Relaxed structures from a DFT study of these cases:
- RuO4 adsorbed on a full inhibitor layer of acetylacetone (enol) (bound by Hacac → C5H7O2* + ½ H2; 2.7 per nm²), less one molecule per cell, on bare Cu(111)
- the reaction RuO4 → RuO3* + O* at a full inhibitor layer of acetylacetone (enol) (bound by Hacac → C5H7O2* + ½ H2; 2.7 per nm²), less one molecule per cell, on bare Cu(111)
- the reaction RuO4 → RuO3* + O* at a full inhibitor layer of acetylacetone (enol) (bound by Hacac → C5H7O2* + ½ H2; 2.7 per nm²) on bare Cu(111)
- RuO4 adsorbed on a full inhibitor layer of acetylacetone (enol) (bound by Hacac → C5H7O2* + ½ H2; 2.7 per nm²) on bare Cu(111)

They can include metastable forms and reference structures, such as a clean host or a free molecule. Learned potentials proposed many of the starting structures, and made any amorphous part.

A slab (C20Cu108H28O12Ru), relaxed in r2SCAN+rVV10 with the first 54 atoms held:
169
Lattice="13.0813 0 0 -6.5407 11.3288 0 0 0 25" pbc="T T F"
Cu 2.907 0 6
Cu 7.267 0 6
Cu 11.628 0 6
Cu 0.727 1.259 6
Cu 5.087 1.259 6
Cu 9.448 1.259 6
Cu -1.454 2.518 6
Cu 2.907 2.518 6
Cu 7.267 2.518 6
Cu 0.727 3.776 6
Cu 5.087 3.776 6
Cu 9.448 3.776 6
Cu -1.454 5.035 6
Cu 2.907 5.035 6
Cu 7.267 5.035 6
Cu -3.634 6.294 6
Cu 0.727 6.294 6
Cu 5.087 6.294 6
Cu -1.454 7.553 6
Cu 2.907 7.553 6
Cu 7.267 7.553 6
Cu -3.634 8.811 6
Cu 0.727 8.811 6
Cu 5.087 8.811 6
Cu -5.814 10.07 6
Cu -1.453 10.07 6
Cu 2.907 10.07 6
Cu 1.454 0 8.056
Cu 5.814 0 8.056
Cu 10.174 0 8.056
Cu -0.727 1.259 8.056
Cu 3.634 1.259 8.056
Cu 7.994 1.259 8.056
Cu 1.454 2.518 8.056
Cu 5.814 2.518 8.056
Cu 10.174 2.518 8.056
Cu -0.727 3.776 8.056
Cu 3.634 3.776 8.056
Cu 7.994 3.776 8.056
Cu -2.907 5.035 8.056
Cu 1.454 5.035 8.056
Cu 5.814 5.035 8.056
Cu -0.727 6.294 8.056
Cu 3.634 6.294 8.056
Cu 7.994 6.294 8.056
Cu -2.907 7.553 8.056
Cu 1.454 7.553 8.056
Cu 5.814 7.553 8.056
Cu -5.087 8.811 8.056
Cu -0.727 8.811 8.056
Cu 3.634 8.811 8.056
Cu -2.907 10.07 8.056
Cu 1.454 10.07 8.056
Cu 5.814 10.07 8.056
Cu 2.182 1.248 10.094
Cu 6.55 1.243 10.082
Cu 10.886 1.246 10.122
Cu -0.008 2.52 10.096
Cu 4.346 2.519 10.076
Cu 8.71 2.517 10.136
Cu 10.898 3.747 10.126
Cu 6.535 3.769 10.124
Cu -0.006 5.025 10.141
Cu 4.35 5.01 10.112
Cu 8.731 5.007 10.129
Cu -2.191 6.283 10.107
Cu 2.17 6.274 10.1
Cu 6.549 6.274 10.078
Cu -0.007 7.53 10.092
Cu 4.339 7.544 10.068
Cu 8.715 7.544 10.112
Cu -2.198 8.8 10.13
Cu 2.165 8.789 10.087
Cu 6.535 8.775 10.084
Cu -0.016 10.047 10.101
Cu -4.36 10.057 10.125
Cu 4.365 10.073 10.095
Cu -2.202 11.306 10.077
Cu 2.164 11.318 10.112
Cu 6.517 11.313 10.075
Cu 2.165 3.761 10.15
Cu 0.71 1.203 12.038
Cu 5.062 1.249 11.982
Cu 9.411 1.167 12.139
Cu -1.423 2.478 12.136
Cu -1.432 5.046 12.13
Cu 7.238 5.026 12.126
Cu -3.611 6.324 12.12
Cu 5.078 6.302 12.059
Cu -1.463 7.559 12.12
Cu 2.943 7.562 12.111
Cu 7.212 7.582 12.134
Cu 0.766 8.788 12.103
Cu 5.073 8.785 12.115
Cu -1.496 10.043 12.139
Cu 2.908 10.023 12.106
Cu 7.22 10.041 12.08
Cu 2.874 2.527 12.178
Cu 7.239 2.507 12.161
Cu 0.735 3.749 12.194
Cu 9.441 3.726 12.187
Cu 5.051 3.825 12.206
Cu 2.936 5.02 12.168
Cu 0.728 6.271 12.152
Cu -3.676 8.822 12.211
Cu 5.05 11.244 12.18
Cu -3.711 11.292 12.194
Cu 0.752 11.27 12.178
O -0.695 11.208 13.524
O 3.459 1.238 13.573
O 5.809 2.599 13.559
O 7.927 6.203 13.672
O 11.863 1.108 13.827
O 9.078 2.325 13.803
O -2.562 4.66 13.779
O 2.228 6.331 13.774
O -0.097 7.842 13.792
O 0.309 3.429 14.11
O -3.613 8.527 14.182
Ru 5.044 1.215 14.648
C 12.439 0.794 14.936
H 6.073 4.89 14.875
C 7.628 6.344 14.927
C 2.435 6.916 14.905
H 4.541 7.049 14.868
H 6.057 10.007 14.881
H 2.764 3.601 14.989
C -2.423 4.433 15.033
C 0.278 8.159 14.975
C 9.357 2.317 15.051
C 0.813 2.808 15.094
H 8.83 0.265 15.232
C -4.317 8.553 15.23
H -1.556 9.191 15.234
H -0.62 5.488 15.341
H 4.482 10.591 15.378
H -4.462 10.657 15.427
C 6.884 5.204 15.538
C 3.763 6.662 15.541
C 1.51 7.76 15.516
C 5.553 10.773 15.487
C 0.305 1.587 15.579
H 7.563 4.348 15.607
H 3.933 5.588 15.632
C 10.089 3.331 15.68
H -2.08 6.421 15.655
C 7.946 7.48 15.661
C 8.807 1.171 15.843
C 2.005 3.428 15.76
C -1.617 5.438 15.788
C -0.644 9.004 15.796
H -0.173 9.962 16.035
H 7.753 1.374 16.072
C -4.233 9.798 16.067
H 1.725 4.408 16.159
O 5.062 1.168 16.331
H -3.209 9.951 16.419
H 0.751 1.187 16.48
H 2.428 2.81 16.55
H 6.502 5.434 16.531
H 3.863 7.138 16.515
H 1.763 8.147 16.495
H 5.856 10.655 16.526
H 10.26 3.236 16.744
H 7.534 7.545 16.66
H -0.874 8.509 16.744
H 9.338 1.018 16.782
H -1.537 5.205 16.848
H -4.907 9.784 16.922

A slab (C20Cu108H28O12Ru), relaxed in r2SCAN+rVV10 with the first 54 atoms held:
169
Lattice="13.0813 0 0 -6.5407 11.3288 0 0 0 25" pbc="T T F"
Cu 2.907 0 6
Cu 7.267 0 6
Cu 11.628 0 6
Cu 0.727 1.259 6
Cu 5.087 1.259 6
Cu 9.448 1.259 6
Cu -1.454 2.518 6
Cu 2.907 2.518 6
Cu 7.267 2.518 6
Cu 0.727 3.776 6
Cu 5.087 3.776 6
Cu 9.448 3.776 6
Cu -1.454 5.035 6
Cu 2.907 5.035 6
Cu 7.267 5.035 6
Cu -3.634 6.294 6
Cu 0.727 6.294 6
Cu 5.087 6.294 6
Cu -1.454 7.553 6
Cu 2.907 7.553 6
Cu 7.267 7.553 6
Cu -3.634 8.811 6
Cu 0.727 8.811 6
Cu 5.087 8.811 6
Cu -5.814 10.07 6
Cu -1.453 10.07 6
Cu 2.907 10.07 6
Cu 1.454 0 8.056
Cu 5.814 0 8.056
Cu 10.174 0 8.056
Cu -0.727 1.259 8.056
Cu 3.634 1.259 8.056
Cu 7.994 1.259 8.056
Cu 1.454 2.518 8.056
Cu 5.814 2.518 8.056
Cu 10.174 2.518 8.056
Cu -0.727 3.776 8.056
Cu 3.634 3.776 8.056
Cu 7.994 3.776 8.056
Cu -2.907 5.035 8.056
Cu 1.454 5.035 8.056
Cu 5.814 5.035 8.056
Cu -0.727 6.294 8.056
Cu 3.634 6.294 8.056
Cu 7.994 6.294 8.056
Cu -2.907 7.553 8.056
Cu 1.454 7.553 8.056
Cu 5.814 7.553 8.056
Cu -5.087 8.811 8.056
Cu -0.727 8.811 8.056
Cu 3.634 8.811 8.056
Cu -2.907 10.07 8.056
Cu 1.454 10.07 8.056
Cu 5.814 10.07 8.056
Cu 8.704 0 10.114
Cu 2.166 1.243 10.119
Cu 6.544 1.237 10.08
Cu 10.9 1.231 10.132
Cu -0.014 2.506 10.095
Cu 4.352 2.518 10.082
Cu 8.708 2.506 10.105
Cu 2.185 3.753 10.102
Cu 6.534 3.765 10.12
Cu 10.901 3.763 10.097
Cu -0.01 5.048 10.133
Cu 4.345 5.013 10.126
Cu 8.716 5.025 10.124
Cu -2.202 6.268 10.128
Cu 2.159 6.264 10.103
Cu 6.536 6.261 10.082
Cu -0.007 7.523 10.139
Cu 8.724 7.531 10.09
Cu 4.361 7.557 10.081
Cu -2.179 8.802 10.104
Cu 2.158 8.793 10.074
Cu 6.514 8.795 10.073
Cu -0.006 10.042 10.121
Cu -4.352 10.064 10.102
Cu 4.374 10.068 10.121
Cu -2.196 11.307 10.081
Cu 6.522 11.32 10.1
Cu 5.073 1.244 11.991
Cu 2.947 7.543 12.044
Cu 0.71 1.242 12.125
Cu 9.417 1.18 12.147
Cu -1.427 2.526 12.117
Cu 7.273 2.497 12.145
Cu 0.735 3.738 12.07
Cu 9.415 3.773 12.088
Cu 5.074 6.289 12.11
Cu -1.454 7.552 12.106
Cu 7.215 7.559 12.059
Cu -3.68 8.824 12.125
Cu 2.875 10.038 12.062
Cu 7.279 10.02 12.054
Cu 2.88 2.526 12.169
Cu 5.066 3.817 12.211
Cu -1.442 5.01 12.158
Cu 2.924 5.022 12.159
Cu 7.214 5.058 12.157
Cu 0.746 6.275 12.248
Cu 9.406 6.284 12.174
Cu 0.753 8.785 12.162
Cu 5.075 8.753 12.2
Cu -1.478 10.032 12.157
Cu -3.688 11.276 12.202
Cu 0.759 11.287 12.197
Cu 5.078 11.255 12.225
O 3.524 1.248 13.552
O 10.092 2.494 13.603
O 5.887 2.594 13.559
O -0.67 11.18 13.563
O -2.893 7.538 13.718
O -0.451 1.001 13.834
O 8.433 5.35 13.837
O 1.77 5.126 13.926
O 0.696 7.721 13.923
O 4.912 9.831 13.973
O -1.459 4.883 14.127
Ru 5.102 1.228 14.662
H 2.309 9.761 14.82
C 10.056 2.458 14.906
H 4.068 4.302 14.91
C 0.027 0.683 14.984
H 8.33 1.224 15.042
C 2.346 5.534 14.996
C 8.289 5.731 15.048
C -3.207 7.665 14.959
H 6.306 7.744 15.021
C 1.445 7.86 14.954
C 5.606 9.723 15.041
H 1.916 1.603 15.107
H 9.867 0.378 15.167
C -1.666 4.53 15.309
H -3.082 9.754 15.257
H 0.563 2.687 15.425
H 6.281 5.185 15.399
H -1.551 8.917 15.413
H 0.661 9.804 15.414
C 9.336 1.284 15.477
C 2.169 6.813 15.538
C 1.599 9.249 15.485
C 0.944 1.681 15.611
C 3.3 4.578 15.645
C 8.993 6.805 15.619
H 4.67 7.904 15.639
C 6.332 10.781 15.604
C 10.653 3.401 15.717
H 7.426 3.914 15.745
C 5.661 8.362 15.659
C -2.613 8.845 15.658
C 7.263 4.989 15.844
H 2.785 3.651 15.906
H -0.798 6.349 16.017
O 5.097 1.225 16.34
C -1.012 5.349 16.392
H 2.712 7.042 16.446
H 3.777 4.988 16.534
H 1.996 9.275 16.499
H 9.267 1.313 16.563
H 6.826 10.602 16.55
H 1.083 1.511 16.679
H -0.055 4.887 16.657
H 8.795 7.018 16.662
H 6.071 8.367 16.668
H -2.757 8.821 16.736
H 10.554 3.248 16.784
H 7.249 5.275 16.894
H -1.622 5.396 17.293

A slab (C20Cu108H28O8), relaxed in r2SCAN+rVV10 with the first 54 atoms held:
164
Lattice="13.0813 0 0 -6.5407 11.3288 0 0 0 25" pbc="T T F"
Cu 2.907 0 6
Cu 7.267 0 6
Cu 11.628 0 6
Cu 0.727 1.259 6
Cu 5.087 1.259 6
Cu 9.448 1.259 6
Cu -1.454 2.518 6
Cu 2.907 2.518 6
Cu 7.267 2.518 6
Cu 0.727 3.776 6
Cu 5.087 3.776 6
Cu 9.448 3.776 6
Cu -1.454 5.035 6
Cu 2.907 5.035 6
Cu 7.267 5.035 6
Cu -3.634 6.294 6
Cu 0.727 6.294 6
Cu 5.087 6.294 6
Cu -1.454 7.553 6
Cu 2.907 7.553 6
Cu 7.267 7.553 6
Cu -3.634 8.811 6
Cu 0.727 8.811 6
Cu 5.087 8.811 6
Cu -5.814 10.07 6
Cu -1.453 10.07 6
Cu 2.907 10.07 6
Cu 1.454 0 8.056
Cu 5.814 0 8.056
Cu 10.174 0 8.056
Cu -0.727 1.259 8.056
Cu 3.634 1.259 8.056
Cu 7.994 1.259 8.056
Cu 1.454 2.518 8.056
Cu 5.814 2.518 8.056
Cu 10.174 2.518 8.056
Cu -0.727 3.776 8.056
Cu 3.634 3.776 8.056
Cu 7.994 3.776 8.056
Cu -2.907 5.035 8.056
Cu 1.454 5.035 8.056
Cu 5.814 5.035 8.056
Cu -0.727 6.294 8.056
Cu 3.634 6.294 8.056
Cu 7.994 6.294 8.056
Cu -2.907 7.553 8.056
Cu 1.454 7.553 8.056
Cu 5.814 7.553 8.056
Cu -5.087 8.811 8.056
Cu -0.727 8.811 8.056
Cu 3.634 8.811 8.056
Cu -2.907 10.07 8.056
Cu 1.454 10.07 8.056
Cu 5.814 10.07 8.056
Cu 8.711 0.007 10.094
Cu 2.156 1.243 10.097
Cu 6.525 1.239 10.075
Cu 10.894 1.232 10.134
Cu -0.014 2.504 10.102
Cu 4.36 2.503 10.08
Cu 8.714 2.507 10.094
Cu 2.185 3.763 10.086
Cu 6.539 3.774 10.099
Cu 10.894 3.77 10.103
Cu -0.005 5.041 10.142
Cu 4.337 5.022 10.103
Cu 8.714 5.029 10.136
Cu -2.198 6.273 10.138
Cu 2.161 6.264 10.112
Cu 6.54 6.265 10.089
Cu 8.727 7.534 10.101
Cu 4.368 7.555 10.093
Cu -2.184 8.798 10.089
Cu 2.159 8.791 10.081
Cu 6.516 8.803 10.085
Cu -0.001 10.035 10.107
Cu -4.355 10.054 10.082
Cu 4.366 10.064 10.131
Cu -2.186 11.324 10.075
Cu 6.521 11.323 10.105
Cu -0.003 7.524 10.155
Cu 2.938 7.547 12.048
Cu 5.067 1.242 12.141
Cu -1.409 2.519 12.103
Cu 2.932 2.471 12.109
Cu 7.199 2.477 12.094
Cu 0.764 3.724 12.084
Cu 5.065 3.737 12.136
Cu 9.393 3.751 12.103
Cu 5.074 6.259 12.118
Cu 7.215 7.545 12.063
Cu -1.457 7.583 12.116
Cu -3.668 8.852 12.135
Cu -5.781 10.028 12.062
Cu -1.47 10.105 12.101
Cu 2.852 10.061 12.071
Cu -3.626 11.318 12.124
Cu 0.684 11.327 12.132
Cu 0.768 1.24 12.16
Cu 9.383 1.184 12.16
Cu -1.436 5.01 12.16
Cu 2.937 4.994 12.166
Cu 7.182 4.993 12.19
Cu 9.389 6.275 12.179
Cu 0.712 8.849 12.201
Cu 5.071 8.759 12.212
Cu 5.088 11.261 12.209
Cu 0.757 6.29 12.251
O 10.178 2.472 13.606
O -2.848 7.51 13.712
O -0.428 0.82 13.871
O 8.488 5.329 13.87
O 1.768 5.126 13.957
O 0.746 7.74 13.956
O -1.425 4.915 14.129
O 4.916 9.638 14.063
H 2.328 9.807 14.74
H 1.984 1.485 14.875
C 10.243 2.385 14.903
H 4.05 4.237 14.926
H 6.348 7.496 14.864
C 0.14 0.451 14.962
C 2.377 5.535 15.004
C -3.054 7.576 14.978
C 1.534 7.88 14.956
C 5.714 9.491 15.044
H 10.159 0.291 15.118
H 8.586 1.073 15.096
C 8.425 5.666 15.096
C -1.524 4.49 15.3
H -2.692 9.636 15.3
H -1.273 8.616 15.438
C 9.607 1.166 15.481
C 1.114 1.43 15.544
H 6.457 5.019 15.527
C 2.26 6.829 15.527
C 1.717 9.27 15.477
H 0.762 9.795 15.529
H 0.66 2.423 15.552
C 5.836 8.112 15.615
C 6.498 10.534 15.566
C 10.867 3.316 15.708
C 3.304 4.556 15.664
C 9.169 6.715 15.663
H 4.844 7.676 15.745
C -2.335 8.675 15.69
H 7.695 3.818 15.847
H 2.75 3.657 15.947
C 7.463 4.882 15.937
H -0.546 6.256 16.004
C -0.823 5.274 16.381
H 2.834 7.056 16.416
H 2.229 9.301 16.439
H 1.444 1.153 16.545
H 3.803 4.969 16.54
H 6.403 8.079 16.544
H 7.084 10.323 16.451
H 9.601 1.166 16.57
H 0.096 4.753 16.669
H 9.049 6.884 16.725
H 10.857 3.114 16.772
H -2.471 8.643 16.77
H 7.475 5.178 16.985
H -1.444 5.365 17.274

A slab (C20Cu108H28O12Ru), relaxed in r2SCAN+rVV10 with the first 54 atoms held:
169
Lattice="13.0813 0 0 -6.5407 11.3288 0 0 0 25" pbc="T T F"
Cu 2.907 0 6
Cu 7.267 0 6
Cu 11.628 0 6
Cu 0.727 1.259 6
Cu 5.087 1.259 6
Cu 9.448 1.259 6
Cu -1.454 2.518 6
Cu 2.907 2.518 6
Cu 7.267 2.518 6
Cu 0.727 3.776 6
Cu 5.087 3.776 6
Cu 9.448 3.776 6
Cu -1.454 5.035 6
Cu 2.907 5.035 6
Cu 7.267 5.035 6
Cu -3.634 6.294 6
Cu 0.727 6.294 6
Cu 5.087 6.294 6
Cu -1.454 7.553 6
Cu 2.907 7.553 6
Cu 7.267 7.553 6
Cu -3.634 8.811 6
Cu 0.727 8.811 6
Cu 5.087 8.811 6
Cu -5.814 10.07 6
Cu -1.453 10.07 6
Cu 2.907 10.07 6
Cu 1.454 0 8.056
Cu 5.814 0 8.056
Cu 10.174 0 8.056
Cu -0.727 1.259 8.056
Cu 3.634 1.259 8.056
Cu 7.994 1.259 8.056
Cu 1.454 2.518 8.056
Cu 5.814 2.518 8.056
Cu 10.174 2.518 8.056
Cu -0.727 3.776 8.056
Cu 3.634 3.776 8.056
Cu 7.994 3.776 8.056
Cu -2.907 5.035 8.056
Cu 1.454 5.035 8.056
Cu 5.814 5.035 8.056
Cu -0.727 6.294 8.056
Cu 3.634 6.294 8.056
Cu 7.994 6.294 8.056
Cu -2.907 7.553 8.056
Cu 1.454 7.553 8.056
Cu 5.814 7.553 8.056
Cu -5.087 8.811 8.056
Cu -0.727 8.811 8.056
Cu 3.634 8.811 8.056
Cu -2.907 10.07 8.056
Cu 1.454 10.07 8.056
Cu 5.814 10.07 8.056
Cu 4.343 0.005 10.123
Cu 2.168 1.226 10.053
Cu 6.534 1.245 10.106
Cu 10.907 1.257 10.125
Cu -0.008 2.511 10.106
Cu 4.364 2.499 10.107
Cu 8.715 2.513 10.102
Cu 10.906 3.744 10.133
Cu 2.161 3.773 10.109
Cu 6.522 3.765 10.148
Cu -0.008 5.036 10.123
Cu 4.346 5.01 10.098
Cu 8.724 5.015 10.117
Cu -2.195 6.29 10.104
Cu 2.184 6.267 10.127
Cu 6.545 6.272 10.077
Cu -0.006 7.536 10.096
Cu 4.333 7.545 10.078
Cu 8.713 7.539 10.114
Cu -2.2 8.806 10.126
Cu 2.16 8.785 10.094
Cu 6.544 8.772 10.086
Cu -0.018 10.048 10.09
Cu -4.345 10.065 10.137
Cu 4.365 10.068 10.081
Cu 2.17 11.319 10.095
Cu 6.513 11.306 10.079
Cu 2.826 2.461 12.015
Cu 5.069 6.306 12.043
Cu 0.707 1.178 12.051
Cu 9.433 1.192 12.097
Cu 7.237 2.518 12.144
Cu 9.45 3.731 12.134
Cu 7.211 5.018 12.139
Cu -1.434 5.071 12.116
Cu -3.635 6.328 12.126
Cu -1.47 7.558 12.123
Cu 2.946 7.559 12.149
Cu 7.214 7.569 12.135
Cu 0.759 8.802 12.114
Cu 5.077 8.785 12.113
Cu -1.533 10.047 12.133
Cu 2.926 10.026 12.083
Cu 7.214 10.036 12.089
Cu 5.116 1.306 12.224
Cu 11.659 2.449 12.209
Cu 0.708 3.777 12.152
Cu 5.071 3.779 12.221
Cu 2.916 4.995 12.196
Cu 0.729 6.27 12.151
Cu -3.688 8.831 12.2
Cu 5.072 11.25 12.175
Cu -3.698 11.324 12.249
Cu 0.808 11.277 12.156
O -0.665 11.233 13.287
O 2.617 1.445 13.725
O 8.67 2.535 13.711
O 10.306 4.803 13.694
O 7.74 6.209 13.726
O 3.82 4.15 13.799
O 2.042 6.71 13.818
O -0.315 8.127 13.788
O 11.273 0.965 13.908
O -0.202 3.219 13.913
O -3.802 8.489 14.157
Ru 4.133 2.401 14.318
H 5.652 5.166 14.936
C 7.349 6.442 14.939
C 11.861 0.716 15.022
C 8.938 2.529 14.969
C 0.182 2.768 15.045
C 10.338 4.599 14.962
C 2.167 7.236 14.986
C -0.006 8.442 14.992
H 1.781 4.177 15.113
H 4.275 7.35 15.08
C -4.603 8.656 15.123
H 5.504 9.935 15.064
H -5.037 10.727 15.06
H 8.512 0.473 15.206
H -0.973 5.705 15.326
H -0.938 10.299 15.28
C -0.306 1.582 15.618
O 5.105 1.913 15.602
C 9.709 3.521 15.59
H 7.104 4.449 15.604
C 6.522 5.373 15.568
H -2.464 6.586 15.603
C 7.627 7.634 15.603
C 1.198 8.037 15.588
H -1.972 8.921 15.582
H 3.935 10.521 15.589
C -1.98 5.615 15.745
H 3.605 5.869 15.732
C 3.455 6.95 15.688
C -0.963 9.301 15.739
C 5.007 10.72 15.651
C 8.346 1.408 15.751
H 7.258 1.54 15.794
C 1.172 3.596 15.806
C -4.619 10.006 15.776
H -3.602 10.35 15.974
H 1.813 2.981 16.439
H 0.628 4.294 16.452
H 0.11 1.292 16.574
H 6.194 5.631 16.574
H 7.135 7.794 16.554
H 1.395 8.388 16.592
H 9.845 3.433 16.66
H 3.498 7.384 16.686
H -5.212 10.029 16.689
H 5.345 10.654 16.684
H 8.749 1.341 16.76
H -1.927 5.383 16.808
H -0.729 9.369 16.801

A slab (C20Cu108H28O12Ru, net moment 1.2 μB), relaxed in r2SCAN+rVV10 with the first 54 atoms held:
169
Lattice="13.0813 0 0 -6.5407 11.3288 0 0 0 25" pbc="T T F"
Cu 2.907 0 6
Cu 7.267 0 6
Cu 11.628 0 6
Cu 0.727 1.259 6
Cu 5.087 1.259 6
Cu 9.448 1.259 6
Cu -1.454 2.518 6
Cu 2.907 2.518 6
Cu 7.267 2.518 6
Cu 0.727 3.776 6
Cu 5.087 3.776 6
Cu 9.448 3.776 6
Cu -1.454 5.035 6
Cu 2.907 5.035 6
Cu 7.267 5.035 6
Cu -3.634 6.294 6
Cu 0.727 6.294 6
Cu 5.087 6.294 6
Cu -1.454 7.553 6
Cu 2.907 7.553 6
Cu 7.267 7.553 6
Cu -3.634 8.811 6
Cu 0.727 8.811 6
Cu 5.087 8.811 6
Cu -5.814 10.07 6
Cu -1.453 10.07 6
Cu 2.907 10.07 6
Cu 1.454 0 8.056
Cu 5.814 0 8.056
Cu 10.174 0 8.056
Cu -0.727 1.259 8.056
Cu 3.634 1.259 8.056
Cu 7.994 1.259 8.056
Cu 1.454 2.518 8.056
Cu 5.814 2.518 8.056
Cu 10.174 2.518 8.056
Cu -0.727 3.776 8.056
Cu 3.634 3.776 8.056
Cu 7.994 3.776 8.056
Cu -2.907 5.035 8.056
Cu 1.454 5.035 8.056
Cu 5.814 5.035 8.056
Cu -0.727 6.294 8.056
Cu 3.634 6.294 8.056
Cu 7.994 6.294 8.056
Cu -2.907 7.553 8.056
Cu 1.454 7.553 8.056
Cu 5.814 7.553 8.056
Cu -5.087 8.811 8.056
Cu -0.727 8.811 8.056
Cu 3.634 8.811 8.056
Cu -2.907 10.07 8.056
Cu 1.454 10.07 8.056
Cu 5.814 10.07 8.056
Cu 4.343 0.007 10.124
Cu 2.17 1.226 10.054
Cu 6.535 1.244 10.106
Cu 10.907 1.257 10.126
Cu -0.008 2.511 10.106
Cu 4.363 2.501 10.105
Cu 8.715 2.512 10.102
Cu 10.906 3.744 10.133
Cu 2.162 3.774 10.111
Cu 6.524 3.764 10.147
Cu -0.008 5.035 10.123
Cu 4.345 5.009 10.098
Cu 8.725 5.015 10.116
Cu -2.195 6.29 10.105
Cu 2.184 6.266 10.128
Cu 6.544 6.271 10.077
Cu -0.006 7.535 10.096
Cu 4.333 7.545 10.078
Cu 8.713 7.539 10.113
Cu -2.2 8.807 10.126
Cu 2.16 8.784 10.094
Cu 6.544 8.772 10.085
Cu -0.018 10.047 10.09
Cu -4.346 10.064 10.137
Cu 4.364 10.068 10.082
Cu 2.168 11.318 10.097
Cu 6.513 11.304 10.078
Cu 0.705 1.175 12.047
Cu 2.823 2.46 12.018
Cu 5.067 6.307 12.044
Cu 9.431 1.189 12.098
Cu 7.24 2.518 12.146
Cu 9.453 3.731 12.133
Cu 7.218 5.02 12.137
Cu -1.433 5.071 12.116
Cu -3.634 6.327 12.127
Cu -1.469 7.557 12.124
Cu 2.945 7.559 12.149
Cu 7.213 7.568 12.135
Cu 0.758 8.803 12.115
Cu 5.075 8.784 12.113
Cu -1.532 10.046 12.133
Cu 2.922 10.027 12.084
Cu 7.211 10.034 12.087
Cu 5.114 1.318 12.22
Cu 11.659 2.448 12.211
Cu 0.707 3.775 12.151
Cu 5.08 3.785 12.213
Cu 2.917 4.991 12.201
Cu 0.73 6.269 12.151
Cu -3.688 8.827 12.198
Cu 5.07 11.248 12.176
Cu -3.698 11.317 12.244
Cu 0.801 11.278 12.16
O -0.679 11.243 13.286
O 2.645 1.404 13.729
O 8.677 2.531 13.706
O -2.773 4.801 13.693
O 7.739 6.21 13.726
O 3.853 4.181 13.804
O 2.038 6.715 13.816
O -0.319 8.135 13.789
O 11.286 0.975 13.906
O -0.191 3.227 13.916
O -3.8 8.492 14.155
Ru 4.114 2.413 14.321
H 5.655 5.162 14.94
C 7.349 6.444 14.939
C 11.868 0.728 15.024
C 8.936 2.528 14.966
C 10.337 4.597 14.962
C 2.166 7.243 14.984
C -0.007 8.449 14.993
C 0.189 2.779 15.051
H 1.788 4.189 15.121
H 4.274 7.36 15.071
C -4.603 8.659 15.121
H 5.504 9.946 15.068
H -5.041 10.729 15.06
H 8.496 0.475 15.205
H -0.978 5.711 15.324
H -0.942 10.306 15.277
C -0.301 1.594 15.623
O 5.157 2.007 15.599
C 9.705 3.521 15.589
H 7.106 4.453 15.613
C 6.524 5.377 15.571
H -2.473 6.583 15.612
C 7.628 7.637 15.601
C 1.197 8.044 15.587
H -1.971 8.927 15.591
H 3.936 10.538 15.59
C 8.334 1.412 15.746
C -1.982 5.613 15.747
H 3.608 5.878 15.727
C 3.455 6.958 15.683
C -0.962 9.31 15.741
C 5.009 10.733 15.653
H 7.246 1.554 15.78
C 1.179 3.607 15.813
C -4.619 10.009 15.774
H -3.602 10.356 15.967
H 1.818 2.994 16.449
H 0.633 4.306 16.457
H 0.11 1.305 16.581
H 6.195 5.638 16.576
H 7.137 7.798 16.552
H 1.397 8.395 16.59
H 9.836 3.435 16.66
H 3.501 7.394 16.68
H -5.207 10.03 16.69
H 5.346 10.667 16.687
H 8.731 1.345 16.758
H -1.925 5.376 16.808
H -0.723 9.383 16.801
